Relaxed surfaces of SeTh2N2 (P-3m1)

Miller indices refer to the conventional cell with roughly a = 4.0 Å, c = 7.2 Å. A slab's termination, or an adsorbate's site, needn't be the most stable one. Unless it was free, the lattice is the bulk crystal's, which may come from another functional.

A (01-11) slab (10 N, 5 Se and 10 Th atoms), relaxed in r2SCAN:
25
Lattice="4.0403 0 0 -2.0201 7.9994 0 0 0 30.0471" pbc="T T F"
N 2.021 4.442 8.067
Se 0.001 0.003 8.565
Th 0.001 5.457 8.619
Th 2.02 2.409 8.985
N 0 3.342 9.764
N 0 6.062 10.937
Th 2.02 7.075 11.714
Se 2.02 1.513 11.891
Th 0 3.948 12.038
N 2.02 4.972 12.806
N 2.02 7.615 14.086
Th 2.02 0.617 14.905
Se 0 3.061 15.024
Th 2.02 5.505 15.142
N 0 6.507 15.961
N 2.02 1.15 17.241
Th 0 2.174 18.01
Se 2.02 4.609 18.156
Th 0 7.047 18.333
N 0 0.059 19.11
N 0 2.78 20.283
Th 2.02 3.713 21.062
Th -0.001 0.665 21.428
Se -0.001 6.119 21.482
N 2.019 1.68 21.98

A (01-12) slab (24 N, 12 Se and 24 Th atoms), relaxed in r2SCAN:
60
Lattice="8.0805 0 0 0 10.0359 0 0 0 30.6681" pbc="T T F"
Se 0 9.643 7.81
N 0 6.246 8.305
N 4.04 6.473 8.323
Th 1.932 7.469 8.523
Th 6.149 7.469 8.523
Th 4.04 4.805 9.829
Th 0 4.698 9.879
Se 2.06 2.399 10.215
Se 6.021 2.399 10.215
N 2.004 5.892 10.28
N 6.077 5.892 10.28
N 2.077 8.862 10.491
N 6.003 8.862 10.491
Th 0 0.061 10.805
Th 4.04 0.075 11.005
Th 2.018 7.24 12.221
Th 6.062 7.24 12.221
N 0 8.441 12.572
N 4.04 8.464 12.662
Se 0 4.89 12.899
Se 4.04 4.889 12.853
N 0 1.333 12.983
N 4.04 1.325 13.018
Th 2.006 2.525 13.457
Th 6.074 2.525 13.457
Th 0 9.682 14.626
Th 4.04 9.681 14.698
N 2.012 0.847 15.118
N 6.068 0.847 15.118
Se 2.012 7.319 15.334
Se 6.068 7.319 15.334
N 2.012 3.756 15.55
N 6.068 3.756 15.55
Th 0 4.957 16.043
Th 4.04 4.958 15.971
Th 2.006 2.078 17.211
Th 6.074 2.078 17.211
N 4.04 3.278 17.65
N 0 3.27 17.685
Se 0 9.749 17.769
Se 4.04 9.749 17.815
N 4.04 6.175 18.006
N 0 6.197 18.096
Th 2.018 7.399 18.447
Th 6.062 7.399 18.447
Th 4.04 4.528 19.663
Th 0 4.542 19.864
N 2.077 5.777 20.177
N 6.003 5.777 20.177
N 2.004 8.746 20.388
N 6.077 8.746 20.388
Se 2.06 2.204 20.453
Se 6.021 2.204 20.453
Th 4.04 9.834 20.839
Th 0 9.941 20.789
Th 1.932 7.17 22.145
Th 6.149 7.17 22.145
N 4.04 8.166 22.345
N 0 8.393 22.363
Se 0 4.996 22.858
